Relaxed crystal structures

CaNiBN (P4/nmm), relaxed in PBE:
{"group": "P4/nmm", "origin": 2, "cell": {"a": 3.533, "c": 7.619}, "sites": [["Ni", "2a", 0.75, 0.25, 0], ["B", "2c", 0.25, 0.25, 0.1537], ["N", "2c", 0.25, 0.25, 0.3364], ["Ca", "2c", 0.25, 0.25, 0.6591]]}

YNiBC (P4/nmm), relaxed in PBE:
{"group": "P4/nmm", "origin": 2, "cell": {"a": 3.586, "c": 7.562}, "sites": [["Ni", "2a", 0.75, 0.25, 0], ["B", "2c", 0.25, 0.25, 0.1455], ["C", "2c", 0.25, 0.25, 0.3432], ["Y", "2c", 0.25, 0.25, 0.6654]]}

Y2Ni3B6 (Cmmm), relaxed in PBE:
{"group": "Cmmm", "cell": {"a": 7.725, "b": 8.667, "c": 3.477}, "sites": [["Y", "4i", 0, 0.2759, 0], ["Ni", "4g", 0.2273, 0, 0], ["Ni", "2d", 0, 0, 0.5], ["B", "4h", 0.3868, 0, 0.5], ["B", "8q", 0.2353, 0.15, 0.5]]}

SrNiBN (P4/nmm), relaxed in PBE:
{"group": "P4/nmm", "origin": 2, "cell": {"a": 3.72, "c": 7.74}, "sites": [["Ni", "2a", 0.75, 0.25, 0], ["B", "2c", 0.25, 0.25, 0.1412], ["N", "2c", 0.25, 0.25, 0.3209], ["Sr", "2c", 0.25, 0.25, 0.6695]]}

Li2NiBN (P4/nmm), relaxed in PBE:
{"group": "P4/nmm", "origin": 2, "cell": {"a": 3.391, "c": 7.732}, "sites": [["Ni", "2a", 0.75, 0.25, 0], ["B", "2c", 0.25, 0.25, 0.1664], ["N", "2c", 0.25, 0.25, 0.3461], ["Li", "2b", 0.75, 0.25, 0.5], ["Li", "2c", 0.25, 0.25, 0.7466]]}

Ca4Ni3B4N4 (P-42m), relaxed in PBE:
{"group": "P-42m", "cell": {"a": 4.999, "c": 7.66}, "sites": [["Ni", "1d", 0.5, 0.5, 0], ["Ni", "2e", 0.5, 0, 0], ["B", "4n", 0.2798, 0.2798, 0.1625], ["N", "4n", 0.2438, 0.2438, 0.3384], ["Ca", "4n", 0.2456, 0.2456, 0.6598]]}

LaNi2B2C (I4/mmm), relaxed in PBE:
{"group": "I4/mmm", "cell": {"a": 3.788, "c": 9.843}, "sites": [["La", "2a", 0, 0, 0], ["Ni", "4d", 0, 0.5, 0.25], ["B", "4e", 0, 0, 0.3483], ["C", "2b", 0, 0, 0.5]]}

SrNi2B2C (I4/mmm), relaxed in PBE:
{"group": "I4/mmm", "cell": {"a": 3.755, "c": 9.988}, "sites": [["Sr", "2a", 0, 0, 0], ["Ni", "4d", 0, 0.5, 0.25], ["B", "4e", 0, 0, 0.3518], ["C", "2b", 0, 0, 0.5]]}
